Relaxed structures from a DFT study of the rock-salt TaC(001) / fcc Cu(111) junction

They can include metastable forms and reference structures, such as a clean host or a free molecule. Learned potentials proposed many of the starting structures, and made any amorphous part.

The stack (25 C, 45 Cu and 25 Ta atoms), relaxed in r2SCAN under constraints:
95
Lattice="4.4206 0 0 -2.2103 11.2662 0 0 0 33" pbc="T T F"
C 0 0 6.5
Ta 2.21 0 6.5
Ta 0 2.253 6.5
C 2.21 2.253 6.5
C 0 4.506 6.5
Ta 2.21 4.506 6.5
Ta 0 6.76 6.5
C 2.21 6.76 6.5
C 0 9.013 6.5
Ta 2.21 9.013 6.5
Ta 0 0 8.731
C 2.21 0 8.731
C 0 2.253 8.731
Ta 2.21 2.253 8.731
Ta 0 4.506 8.731
C 2.21 4.506 8.731
C 0 6.76 8.731
Ta 2.21 6.76 8.731
Ta 0 9.013 8.731
C 2.21 9.013 8.731
Ta 0 2.253 10.946
C 0 0 10.953
Ta 2.21 0 10.956
C 2.21 2.252 10.957
C -0.001 4.506 10.958
Ta 2.21 4.505 10.957
Ta 0 6.761 10.956
C 2.211 6.759 10.962
C -0.001 9.014 10.961
Ta 2.21 9.012 10.951
C 2.21 -0.001 13.173
C 0 2.253 13.206
Ta 2.21 2.256 13.181
Ta 0 4.507 13.182
C 2.21 4.506 13.186
C 0.001 6.759 13.198
Ta 2.211 6.76 13.191
Ta 0 9.007 13.189
C 2.21 9.011 13.205
Ta -2.21 11.265 13.171
Ta 2.208 0.011 15.306
Ta 2.209 4.484 15.33
C 0.001 -0.001 15.387
Ta -0.005 2.245 15.384
C 0.001 4.506 15.413
Ta -0.001 6.762 15.351
C 2.212 6.752 15.449
Ta 2.208 9.023 15.371
C 2.21 2.244 15.491
C 0.001 9.026 15.487
Cu 0.057 4.821 17.449
Cu -2.165 11.172 17.424
Cu 2.27 6.231 17.494
Cu 0.061 9.779 17.572
Cu 2.277 1.206 17.727
Cu 2.288 3.648 17.905
Cu 0.079 2.388 18.04
Cu 0.078 7.358 17.98
Cu 2.289 8.649 18.019
Cu -0.79 11.119 19.665
Cu 1.402 4.91 19.756
Cu -0.806 6.084 19.794
Cu 1.424 9.92 19.828
Cu 3.661 1.085 19.861
Cu 1.526 2.365 19.942
Cu 3.687 3.643 19.924
Cu 1.501 7.367 19.935
Cu -0.693 8.642 19.939
Cu 0.706 1.099 21.903
Cu 0.721 3.625 21.93
Cu 2.891 4.879 21.911
Cu 0.687 6.112 21.905
Cu 2.938 7.37 21.938
Cu 0.732 8.633 21.947
Cu -1.514 9.895 21.899
Cu 0.675 11.128 21.898
Cu 2.945 2.361 21.951
Cu 2.164 1.107 23.977
Cu -0.046 2.359 23.977
Cu 2.164 3.611 23.977
Cu -0.046 4.863 23.977
Cu 2.164 6.114 23.977
Cu -0.046 7.366 23.977
Cu 2.164 8.618 23.977
Cu -0.046 9.87 23.977
Cu 2.164 11.122 23.977
Cu 3.615 1.107 26.041
Cu 1.405 2.359 26.041
Cu 3.615 3.611 26.041
Cu 1.405 4.863 26.041
Cu -0.805 6.114 26.041
Cu 1.405 7.366 26.041
Cu -0.805 8.618 26.041
Cu 1.405 9.87 26.041
Cu -0.805 11.122 26.041

The stack (25 C, 45 Cu and 25 Ta atoms), relaxed in r2SCAN under constraints:
95
Lattice="4.4206 0 0 -2.2103 11.2662 0 0 0 33" pbc="T T F"
C 0 0 6.5
Ta 2.21 0 6.5
Ta 0 2.253 6.5
C 2.21 2.253 6.5
C 0 4.506 6.5
Ta 2.21 4.506 6.5
Ta 0 6.76 6.5
C 2.21 6.76 6.5
C 0 9.013 6.5
Ta 2.21 9.013 6.5
Ta 0 0 8.731
C 2.21 0 8.731
C 0 2.253 8.731
Ta 2.21 2.253 8.731
Ta 0 4.506 8.731
C 2.21 4.506 8.731
C 0 6.76 8.731
Ta 2.21 6.76 8.731
Ta 0 9.013 8.731
C 2.21 9.013 8.731
Ta 2.21 9.013 10.944
C 4.42 0 10.957
Ta 0 2.255 10.955
C 2.211 2.252 10.962
C -0.001 4.507 10.962
Ta 2.21 4.505 10.952
Ta 0 6.76 10.955
C 2.21 6.76 10.954
C 0 9.012 10.956
Ta -0.001 11.265 10.956
Ta 0 0.001 13.179
C 2.21 0 13.183
C 0 2.253 13.2
Ta 2.211 2.254 13.191
Ta 0 4.502 13.191
C 2.21 4.505 13.204
C 0 6.759 13.176
Ta 2.21 6.758 13.173
Ta -0.001 9.014 13.18
C 2.21 9.013 13.205
Ta -0.002 6.775 15.311
Ta -0.001 11.244 15.324
C 0.001 -0.001 15.405
Ta -0.001 2.251 15.357
Ta 2.209 4.515 15.368
C 2.211 6.76 15.391
Ta 2.206 9.008 15.386
C 2.212 2.244 15.458
C 0.001 4.518 15.479
C 0 9.007 15.486
Cu 0.047 0.263 17.441
Cu 2.252 6.617 17.428
Cu 2.261 1.669 17.51
Cu 0.052 5.218 17.55
Cu 0.06 7.882 17.775
Cu 0.066 10.331 17.871
Cu 0.068 2.796 17.987
Cu 2.279 4.089 18.008
Cu 2.28 9.086 18.037
Cu 1.408 0.339 19.748
Cu -0.79 6.546 19.694
Cu 3.621 1.518 19.807
Cu 1.418 5.353 19.827
Cu 1.492 2.802 19.935
Cu -0.712 4.075 19.939
Cu 1.451 7.789 19.876
Cu -0.7 9.067 19.945
Cu 1.46 10.344 19.914
Cu 0.021 0.316 21.91
Cu 2.225 1.54 21.921
Cu 0.003 2.795 21.943
Cu 2.214 4.075 21.946
Cu 0.015 5.333 21.923
Cu 2.239 6.559 21.894
Cu 0.011 7.795 21.93
Cu 2.214 9.063 21.947
Cu 0.005 10.338 21.94
Cu 2.979 0.311 23.983
Cu 0.769 1.562 23.983
Cu 2.979 2.814 23.983
Cu 0.768 4.066 23.983
Cu 2.979 5.318 23.983
Cu 0.768 6.57 23.983
Cu -1.442 7.821 23.983
Cu 0.769 9.073 23.983
Cu -1.442 10.325 23.983
Cu 1.528 0.311 26.048
Cu 3.738 1.562 26.048
Cu 1.528 2.814 26.048
Cu -0.682 4.066 26.048
Cu 1.528 5.318 26.048
Cu -0.682 6.57 26.048
Cu 1.528 7.821 26.048
Cu -0.682 9.073 26.048
Cu 1.528 10.325 26.048

The stack (25 C, 45 Cu and 25 Ta atoms), relaxed in r2SCAN under constraints:
95
Lattice="4.4206 0 0 -2.2103 11.2662 0 0 0 33" pbc="T T F"
C 0 0 6.5
Ta 2.21 0 6.5
Ta 0 2.253 6.5
C 2.21 2.253 6.5
C 0 4.506 6.5
Ta 2.21 4.506 6.5
Ta 0 6.76 6.5
C 2.21 6.76 6.5
C 0 9.013 6.5
Ta 2.21 9.013 6.5
Ta 0 0 8.731
C 2.21 0 8.731
C 0 2.253 8.731
Ta 2.21 2.253 8.731
Ta 0 4.506 8.731
C 2.21 4.506 8.731
C 0 6.76 8.731
Ta 2.21 6.76 8.731
Ta 0 9.013 8.731
C 2.21 9.013 8.731
Ta 2.212 4.506 10.948
Ta 2.212 9.013 10.947
C 0.001 0.001 10.96
Ta 0.002 2.255 10.957
C 2.212 2.253 10.961
C 0.001 4.508 10.96
Ta 0.001 6.76 10.956
C 2.212 6.76 10.953
C 0.002 9.012 10.96
Ta 0.001 11.265 10.957
Ta 0.001 0.002 13.187
C 2.212 0 13.192
C 0.002 2.254 13.194
Ta 2.212 2.253 13.188
Ta 0.002 4.502 13.187
C 2.212 4.506 13.206
C 0.002 6.76 13.172
Ta 2.212 6.76 13.17
Ta 0.003 9.018 13.186
C 2.213 9.015 13.207
Ta 0.003 2.268 15.345
Ta 0.004 6.762 15.304
Ta 0.004 11.251 15.341
C 0.001 0.005 15.428
C 2.211 2.249 15.434
Ta 2.216 4.518 15.38
C 2.212 6.761 15.383
Ta 2.217 9.004 15.381
C 0.002 4.522 15.495
C 0.002 9 15.496
Cu 2.172 6.747 17.42
Cu -0.052 0.408 17.465
Cu 2.158 1.816 17.471
Cu -0.056 5.382 17.622
Cu -0.057 8.1 17.644
Cu -0.071 10.53 17.942
Cu -0.071 2.954 17.953
Cu 2.139 4.237 18.023
Cu 2.138 9.252 18.027
Cu 0.78 6.75 19.655
Cu 3.016 0.533 19.78
Cu 0.807 1.704 19.794
Cu 2.985 5.537 19.832
Cu -1.436 7.968 19.843
Cu 2.94 2.984 19.933
Cu 0.7 4.259 19.935
Cu 0.7 9.244 19.938
Cu -1.48 10.52 19.927
Cu -0.019 0.506 21.916
Cu 2.193 1.731 21.919
Cu -0.005 2.983 21.939
Cu 2.201 4.262 21.941
Cu -0.02 5.523 21.916
Cu 2.172 6.751 21.879
Cu -0.019 7.981 21.92
Cu 2.202 9.244 21.941
Cu -0.005 10.523 21.937
Cu 1.437 0.487 23.978
Cu 3.647 1.739 23.978
Cu 1.437 2.99 23.978
Cu -0.773 4.242 23.978
Cu 1.437 5.494 23.978
Cu -0.773 6.746 23.978
Cu 1.437 7.998 23.978
Cu -0.773 9.249 23.978
Cu 1.437 10.501 23.978
Cu 2.888 0.487 26.042
Cu 0.678 1.739 26.042
Cu 2.888 2.99 26.042
Cu 0.678 4.242 26.042
Cu 2.888 5.494 26.042
Cu 0.678 6.746 26.042
Cu -1.533 7.998 26.042
Cu 0.678 9.249 26.042
Cu -1.533 10.501 26.042

The stack (25 C, 44 Cu and 25 Ta atoms), relaxed in r2SCAN under constraints:
94
Lattice="4.4206 0 0 -2.2103 11.2662 0 0 0 33" pbc="T T F"
C 0 0 6.5
Ta 2.21 0 6.5
Ta 0 2.253 6.5
C 2.21 2.253 6.5
C 0 4.506 6.5
Ta 2.21 4.506 6.5
Ta 0 6.76 6.5
C 2.21 6.76 6.5
C 0 9.013 6.5
Ta 2.21 9.013 6.5
Ta 0 0 8.731
C 2.21 0 8.731
C 0 2.253 8.731
Ta 2.21 2.253 8.731
Ta 0 4.506 8.731
C 2.21 4.506 8.731
C 0 6.76 8.731
Ta 2.21 6.76 8.731
Ta 0 9.013 8.731
C 2.21 9.013 8.731
Ta -0.001 6.756 10.949
Ta 2.208 9.017 10.949
Ta 2.209 0.008 10.957
C 4.419 0.002 10.956
Ta -0.001 2.254 10.968
C 2.209 2.254 10.977
C -0.002 4.505 10.956
Ta 2.209 4.499 10.958
C 2.209 6.758 10.952
C -0.002 9.015 10.952
C 2.208 0 13.171
C -0.003 2.254 13.235
Ta 2.208 2.254 13.213
Ta -0.003 4.51 13.18
C 2.207 4.508 13.171
C -0.003 6.76 13.183
Ta 2.207 6.764 13.168
Ta -0.004 9.01 13.168
C 2.207 9.013 13.183
Ta 2.208 11.264 13.181
Ta 2.206 4.517 15.3
Ta -0.007 6.769 15.33
Ta 2.204 9.004 15.33
Ta -0.005 11.257 15.3
C 4.417 0.007 15.408
Ta -0.003 2.255 15.378
C -0.003 4.502 15.407
C 2.206 6.747 15.448
C -0.004 9.027 15.448
C 2.207 2.254 15.654
Cu 0.019 4.732 17.413
Cu 2.231 11.044 17.414
Cu 2.261 6.109 17.499
Cu 0.052 9.666 17.499
Cu 2.226 1.072 17.671
Cu 2.222 3.437 17.67
Cu 0.08 7.258 17.935
Cu 2.291 8.517 17.936
Cu 3.694 1.022 19.624
Cu 3.693 3.479 19.624
Cu 1.444 4.756 19.586
Cu -0.766 11.012 19.584
Cu 1.459 2.251 19.705
Cu -0.762 5.939 19.708
Cu 1.449 9.829 19.712
Cu 1.537 7.235 19.843
Cu -0.673 8.534 19.844
Cu 0.702 0.996 21.734
Cu 2.928 2.251 21.739
Cu 0.703 3.504 21.736
Cu 2.905 4.735 21.747
Cu 0.693 11.032 21.748
Cu 0.713 5.978 21.772
Cu 2.966 7.242 21.812
Cu 0.756 8.522 21.814
Cu -1.497 9.787 21.774
Cu 2.171 0.992 23.822
Cu -0.039 2.244 23.822
Cu 2.171 3.495 23.822
Cu -0.039 4.747 23.822
Cu 2.171 5.999 23.822
Cu -0.039 7.251 23.822
Cu 2.171 8.503 23.822
Cu -0.039 9.754 23.822
Cu 2.171 11.006 23.822
Cu 3.622 0.992 25.886
Cu 1.411 2.244 25.886
Cu 3.622 3.495 25.886
Cu 1.411 4.747 25.886
Cu -0.799 5.999 25.886
Cu 1.411 7.251 25.886
Cu -0.799 8.503 25.886
Cu 1.411 9.754 25.886
Cu -0.799 11.006 25.886

The stack (25 C, 44 Cu and 25 Ta atoms), relaxed in r2SCAN under constraints:
94
Lattice="4.4206 0 0 -2.2103 11.2662 0 0 0 33" pbc="T T F"
C 0 0 6.5
Ta 2.21 0 6.5
Ta 0 2.253 6.5
C 2.21 2.253 6.5
C 0 4.506 6.5
Ta 2.21 4.506 6.5
Ta 0 6.76 6.5
C 2.21 6.76 6.5
C 0 9.013 6.5
Ta 2.21 9.013 6.5
Ta 0 0 8.731
C 2.21 0 8.731
C 0 2.253 8.731
Ta 2.21 2.253 8.731
Ta 0 4.506 8.731
C 2.21 4.506 8.731
C 0 6.76 8.731
Ta 2.21 6.76 8.731
Ta 0 9.013 8.731
C 2.21 9.013 8.731
Ta 0.001 2.257 10.948
Ta 0.002 11.262 10.948
C 2.211 2.255 10.952
C 0.002 4.508 10.957
Ta 2.211 4.514 10.958
Ta 0.001 6.76 10.968
C 2.211 6.76 10.977
C 0.001 9.012 10.957
Ta 2.211 9.005 10.958
C -2.209 11.264 10.952
Ta 0.003 0.003 13.168
C 2.213 0 13.183
C 0.002 2.253 13.183
Ta 2.212 2.25 13.169
Ta 0.002 4.504 13.181
C 2.213 4.506 13.171
C 0.002 6.76 13.236
Ta 2.212 6.76 13.214
Ta 0.002 9.015 13.181
C 2.212 9.013 13.171
Ta 2.215 0.01 15.331
Ta 0.005 2.244 15.331
Ta 2.214 4.497 15.301
Ta 2.214 9.023 15.301
C 2.213 2.266 15.447
C 0.002 4.513 15.408
Ta 0.002 6.759 15.38
C 0.002 9.007 15.407
C -2.208 11.253 15.448
C 2.213 6.76 15.654
Cu -0.017 4.28 17.414
Cu -0.017 9.236 17.413
Cu 2.167 2.903 17.497
Cu 2.166 10.614 17.497
Cu 2.196 5.573 17.673
Cu 2.196 7.939 17.668
Cu 2.14 0.495 17.934
Cu -0.07 1.755 17.933
Cu 2.971 4.258 19.592
Cu 0.718 5.535 19.628
Cu 0.718 7.992 19.625
Cu -1.45 9.268 19.587
Cu 0.77 3.075 19.713
Cu 2.953 6.763 19.712
Cu 0.77 10.451 19.717
Cu 0.692 0.481 19.847
Cu 2.902 1.777 19.846
Cu -0.042 4.281 21.737
Cu 2.175 5.51 21.743
Cu 2.176 8.017 21.742
Cu -0.042 9.245 21.737
Cu 2.2 0.48 21.817
Cu -0.011 1.78 21.817
Cu 2.182 3.039 21.797
Cu -0.024 6.764 21.763
Cu 2.183 10.487 21.797
Cu 3.64 0.498 23.83
Cu 1.43 1.75 23.83
Cu 3.64 3.001 23.83
Cu 1.43 4.253 23.83
Cu -0.781 5.505 23.83
Cu 1.43 6.757 23.83
Cu -0.781 8.009 23.83
Cu 1.43 9.26 23.83
Cu -0.781 10.512 23.83
Cu 0.67 0.498 25.894
Cu 2.881 1.75 25.894
Cu 0.67 3.001 25.894
Cu 2.881 4.253 25.894
Cu 0.67 5.505 25.894
Cu 2.881 6.757 25.894
Cu 0.67 8.009 25.894
Cu -1.54 9.26 25.894
Cu 0.67 10.512 25.894

The stack (25 C, 45 Cu and 25 Ta atoms), relaxed in r2SCAN under constraints:
95
Lattice="4.4206 0 0 -2.2103 11.2662 0 0 0 33" pbc="T T F"
C 0 0 6.5
Ta 2.21 0 6.5
Ta 0 2.253 6.5
C 2.21 2.253 6.5
C 0 4.506 6.5
Ta 2.21 4.506 6.5
Ta 0 6.76 6.5
C 2.21 6.76 6.5
C 0 9.013 6.5
Ta 2.21 9.013 6.5
Ta 0 0 8.731
C 2.21 0 8.731
C 0 2.253 8.731
Ta 2.21 2.253 8.731
Ta 0 4.506 8.731
C 2.21 4.506 8.731
C 0 6.76 8.731
Ta 2.21 6.76 8.731
Ta 0 9.013 8.731
C 2.21 9.013 8.731
Ta 2.209 4.506 10.946
C 4.42 0.001 10.962
Ta 0.001 2.255 10.957
C 2.211 2.253 10.958
C -0.002 4.507 10.957
Ta 0 6.759 10.956
C 2.21 6.76 10.954
C 0 9.012 10.962
Ta 2.21 9.014 10.952
Ta -0.001 11.264 10.957
C 2.21 0 13.199
C 0.001 2.252 13.185
Ta 2.211 2.252 13.182
Ta -0.003 4.503 13.181
C 2.208 4.506 13.206
C 0 6.76 13.174
Ta 2.21 6.76 13.172
Ta 0 9.017 13.19
C 2.21 9.013 13.206
Ta -2.21 11.265 13.191
Ta 0 2.274 15.329
Ta -0.001 6.746 15.308
C 2.213 2.253 15.412
Ta 2.204 4.512 15.384
C 2.212 6.759 15.387
Ta 2.209 9.002 15.371
Ta 0 11.263 15.353
C 0.002 0.006 15.452
C -0.001 4.513 15.49
C 0.002 8.999 15.486
Cu 2.271 1.951 17.446
Cu 2.262 6.863 17.422
Cu 0.065 0.536 17.494
Cu 0.067 8.256 17.568
Cu 0.075 5.573 17.741
Cu 0.083 3.129 17.896
Cu 2.297 4.386 18.043
Cu 2.296 9.383 18.019
Cu 0.087 10.678 17.984
Cu 3.614 1.839 19.738
Cu -0.793 6.899 19.669
Cu 1.403 0.665 19.801
Cu 1.423 8.096 19.823
Cu 1.478 3.108 19.918
Cu -0.682 4.385 19.945
Cu 1.45 5.663 19.876
Cu -0.691 9.378 19.939
Cu 1.502 10.648 19.941
Cu 2.898 0.634 21.907
Cu 0.68 1.865 21.908
Cu 2.931 3.117 21.926
Cu 2.92 5.643 21.91
Cu 0.676 6.884 21.902
Cu -1.514 8.115 21.895
Cu 0.733 9.377 21.947
Cu -1.48 10.639 21.942
Cu 0.736 4.38 21.954
Cu -0.043 0.614 23.977
Cu 2.168 1.866 23.977
Cu -0.043 3.118 23.977
Cu 2.168 4.37 23.977
Cu -0.043 5.621 23.977
Cu 2.168 6.873 23.977
Cu -0.043 8.125 23.977
Cu 2.168 9.377 23.977
Cu -0.043 10.629 23.977
Cu 1.408 0.614 26.042
Cu 3.619 1.866 26.042
Cu 1.408 3.118 26.042
Cu -0.802 4.37 26.042
Cu 1.408 5.621 26.042
Cu -0.802 6.873 26.042
Cu 1.408 8.125 26.042
Cu -0.802 9.377 26.042
Cu 1.408 10.629 26.042

The stack (25 C, 43 Cu and 25 Ta atoms), relaxed in r2SCAN under constraints:
93
Lattice="4.4206 0 0 -2.2103 11.2662 0 0 0 33" pbc="T T F"
C 0 0 6.5
Ta 2.21 0 6.5
Ta 0 2.253 6.5
C 2.21 2.253 6.5
C 0 4.506 6.5
Ta 2.21 4.506 6.5
Ta 0 6.76 6.5
C 2.21 6.76 6.5
C 0 9.013 6.5
Ta 2.21 9.013 6.5
Ta 0 0 8.731
C 2.21 0 8.731
C 0 2.253 8.731
Ta 2.21 2.253 8.731
Ta 0 4.506 8.731
C 2.21 4.506 8.731
C 0 6.76 8.731
Ta 2.21 6.76 8.731
Ta 0 9.013 8.731
C 2.21 9.013 8.731
C 4.418 0 10.949
C 2.209 2.254 10.949
Ta -0.002 2.257 10.95
C -0.002 4.508 10.967
Ta 2.208 4.511 10.962
Ta -0.002 6.76 10.954
C 2.208 6.76 10.956
C -0.002 9.012 10.967
Ta 2.208 9.009 10.962
Ta -0.002 11.263 10.95
C 2.207 -0.001 13.163
Ta 4.417 0.004 13.164
C -0.003 2.255 13.162
Ta 2.207 2.251 13.164
Ta -0.005 4.504 13.199
C 2.206 4.506 13.218
C -0.005 6.76 13.165
Ta 2.205 6.76 13.185
Ta -0.004 9.016 13.198
C 2.206 9.015 13.217
Ta 2.206 0.006 15.291
Ta -0.005 2.247 15.29
Ta -0.007 6.761 15.288
C 4.419 0 15.417
C 2.208 2.255 15.415
Ta 2.204 4.485 15.353
C 2.201 6.76 15.384
Ta 2.204 9.037 15.351
C -0.008 4.508 15.581
C -0.007 9.013 15.574
Cu 0.07 0.416 17.407
Cu 2.279 1.851 17.405
Cu 2.187 6.769 17.361
Cu -0.038 5.414 17.524
Cu -0.039 8.128 17.517
Cu 0.091 3.057 17.736
Cu 0.094 10.485 17.746
Cu 3.704 1.728 19.547
Cu 1.505 5.51 19.474
Cu -0.737 6.77 19.479
Cu 1.504 8.029 19.47
Cu 1.494 0.545 19.553
Cu 1.559 3.037 19.608
Cu -0.713 4.281 19.639
Cu -0.713 9.257 19.639
Cu 1.561 10.502 19.614
Cu 2.96 0.51 21.632
Cu 0.748 1.765 21.631
Cu 2.971 3.007 21.644
Cu 0.764 4.281 21.63
Cu 2.944 5.533 21.618
Cu 0.733 6.771 21.588
Cu -1.478 8.006 21.616
Cu 0.763 9.259 21.63
Cu -1.447 10.532 21.648
Cu -0.01 0.504 23.681
Cu 2.201 1.756 23.681
Cu -0.01 3.008 23.681
Cu 2.201 4.26 23.681
Cu -0.01 5.511 23.681
Cu 2.201 6.763 23.681
Cu -0.01 8.015 23.681
Cu 2.201 9.267 23.681
Cu -0.01 10.519 23.681
Cu 1.441 0.504 25.745
Cu 3.651 1.756 25.745
Cu 1.441 3.008 25.745
Cu -0.769 4.26 25.745
Cu 1.441 5.511 25.745
Cu -0.769 6.763 25.745
Cu 1.441 8.015 25.745
Cu -0.769 9.267 25.745
Cu 1.441 10.519 25.745

The stack (25 C, 41 Cu and 25 Ta atoms), relaxed in r2SCAN under constraints:
91
Lattice="4.4206 0 0 -2.2103 11.2662 0 0 0 33" pbc="T T F"
C 0 0 6.5
Ta 2.21 0 6.5
Ta 0 2.253 6.5
C 2.21 2.253 6.5
C 0 4.506 6.5
Ta 2.21 4.506 6.5
Ta 0 6.76 6.5
C 2.21 6.76 6.5
C 0 9.013 6.5
Ta 2.21 9.013 6.5
Ta 0 0 8.731
C 2.21 0 8.731
C 0 2.253 8.731
Ta 2.21 2.253 8.731
Ta 0 4.506 8.731
C 2.21 4.506 8.731
C 0 6.76 8.731
Ta 2.21 6.76 8.731
Ta 0 9.013 8.731
C 2.21 9.013 8.731
Ta 0 6.758 10.947
Ta 2.21 9.014 10.947
C 0.001 0 10.958
Ta 2.211 0.001 10.952
Ta 0 2.253 10.957
C 2.211 2.253 10.958
C 0.001 4.507 10.958
Ta 2.211 4.506 10.953
C 2.21 6.76 10.955
C 0 9.013 10.955
Ta 0.006 0.005 13.185
C 2.211 0 13.197
C 0.002 2.253 13.199
Ta 2.207 2.254 13.188
Ta 0.006 4.501 13.186
C 2.211 4.506 13.197
C 0 6.759 13.193
Ta 2.207 6.761 13.18
Ta -0.002 9.011 13.18
C 2.21 9.014 13.193
Ta -0.015 2.253 15.328
Ta 2.231 4.512 15.328
Ta -0.009 6.749 15.329
Ta 2.203 9.025 15.329
Ta 0.02 11.263 15.328
C 2.226 2.253 15.406
C -0.01 4.511 15.42
C 2.215 6.75 15.383
C 0.004 9.023 15.38
C 2.2 11.264 15.419
Cu 1.921 2.249 17.315
Cu 0.322 4.549 17.333
Cu 2.04 6.982 17.297
Cu -0.151 8.799 17.296
Cu -1.893 11.214 17.333
Cu 3.463 2.238 19.202
Cu -0.953 7.271 19.225
Cu 1.254 8.474 19.233
Cu 1.211 1.003 19.304
Cu 1.207 3.48 19.304
Cu 3.342 4.755 19.279
Cu 1.16 5.955 19.279
Cu -1.057 9.793 19.278
Cu 1.129 10.988 19.277
Cu 4.149 0.982 21.326
Cu 1.962 2.239 21.327
Cu -0.27 3.492 21.328
Cu -0.276 5.993 21.338
Cu 1.957 7.239 21.309
Cu -0.254 8.503 21.309
Cu 1.934 9.748 21.341
Cu 1.933 4.745 21.364
Cu -0.279 10.998 21.363
Cu 2.695 0.994 23.39
Cu 0.485 2.246 23.39
Cu 2.695 3.497 23.39
Cu 0.485 4.749 23.39
Cu 2.695 6.001 23.39
Cu 0.485 7.253 23.39
Cu 2.695 8.505 23.39
Cu 0.485 9.756 23.39
Cu -1.726 11.008 23.39
Cu 1.244 0.994 25.454
Cu 3.454 2.246 25.454
Cu 1.244 3.497 25.454
Cu 3.454 4.749 25.454
Cu 1.244 6.001 25.454
Cu -0.966 7.253 25.454
Cu 1.244 8.505 25.454
Cu -0.966 9.756 25.454
Cu 1.244 11.008 25.454

One of the parted halves (25 C and 25 Ta atoms), relaxed in r2SCAN with the first 20 atoms held:
50
Lattice="4.4206 0 0 -2.2103 11.2662 0 0 0 33" pbc="T T F"
C 0 0 6.5
Ta 2.21 0 6.5
Ta 0 2.253 6.5
C 2.21 2.253 6.5
C 0 4.506 6.5
Ta 2.21 4.506 6.5
Ta 0 6.76 6.5
C 2.21 6.76 6.5
C 0 9.013 6.5
Ta 2.21 9.013 6.5
Ta 0 0 8.731
C 2.21 0 8.731
C 0 2.253 8.731
Ta 2.21 2.253 8.731
Ta 0 4.506 8.731
C 2.21 4.506 8.731
C 0 6.76 8.731
Ta 2.21 6.76 8.731
Ta 0 9.013 8.731
C 2.21 9.013 8.731
C 0 0 10.954
Ta 2.21 0 10.987
Ta 0 2.253 10.987
C 2.21 2.253 10.954
C 0 4.507 10.954
Ta 2.21 4.507 10.987
Ta 0 6.76 10.987
C 2.21 6.76 10.954
C 0 9.013 10.954
Ta 2.21 9.013 10.987
Ta 0 0.001 13.177
C 2.21 0 13.199
C 0 2.254 13.199
Ta 2.21 2.254 13.177
Ta 0 4.506 13.177
C 2.21 4.507 13.199
C 0 6.76 13.199
Ta 2.21 6.759 13.177
Ta 0 9.013 13.177
C 2.21 9.013 13.199
Ta 2.21 0 15.289
Ta 0 2.254 15.288
Ta 2.21 4.507 15.288
Ta 0 6.76 15.288
Ta 2.21 9.014 15.288
C 0 0 15.488
C 2.21 2.253 15.488
C 0 4.507 15.488
C 2.21 6.76 15.488
C 0 9.014 15.488

One of the parted halves (45 Cu atoms), relaxed in r2SCAN with the first 18 atoms held:
45
Lattice="4.4206 0 0 -2.2103 11.2662 0 0 0 33" pbc="T T F"
Cu 2.164 1.107 23.977
Cu -0.046 2.359 23.977
Cu 2.164 3.611 23.977
Cu -0.046 4.863 23.977
Cu 2.164 6.114 23.977
Cu -0.046 7.366 23.977
Cu 2.164 8.618 23.977
Cu -0.046 9.87 23.977
Cu 2.164 11.122 23.977
Cu 3.615 1.107 26.041
Cu 1.405 2.359 26.041
Cu 3.615 3.611 26.041
Cu 1.405 4.863 26.041
Cu -0.805 6.114 26.041
Cu 1.405 7.366 26.041
Cu -0.805 8.618 26.041
Cu 1.405 9.87 26.041
Cu -0.805 11.122 26.041
Cu 2.222 1.091 17.821
Cu 0.014 2.344 17.822
Cu 2.226 3.596 17.821
Cu 0.015 4.848 17.82
Cu 2.223 6.098 17.821
Cu 0.011 7.352 17.82
Cu 2.221 8.603 17.821
Cu 0.011 9.855 17.819
Cu 2.222 11.107 17.82
Cu 3.673 1.1 19.861
Cu 1.464 2.352 19.861
Cu 3.673 3.604 19.861
Cu 1.463 4.855 19.861
Cu -0.747 6.106 19.86
Cu 1.462 7.358 19.861
Cu -0.747 8.61 19.861
Cu 1.463 9.863 19.861
Cu -0.747 11.114 19.861
Cu 0.709 1.104 21.919
Cu 2.919 2.355 21.92
Cu 0.708 3.607 21.92
Cu 2.919 4.859 21.919
Cu 0.708 6.111 21.919
Cu 2.919 7.363 21.919
Cu 0.708 8.614 21.919
Cu -1.501 9.866 21.919
Cu 0.708 11.118 21.919
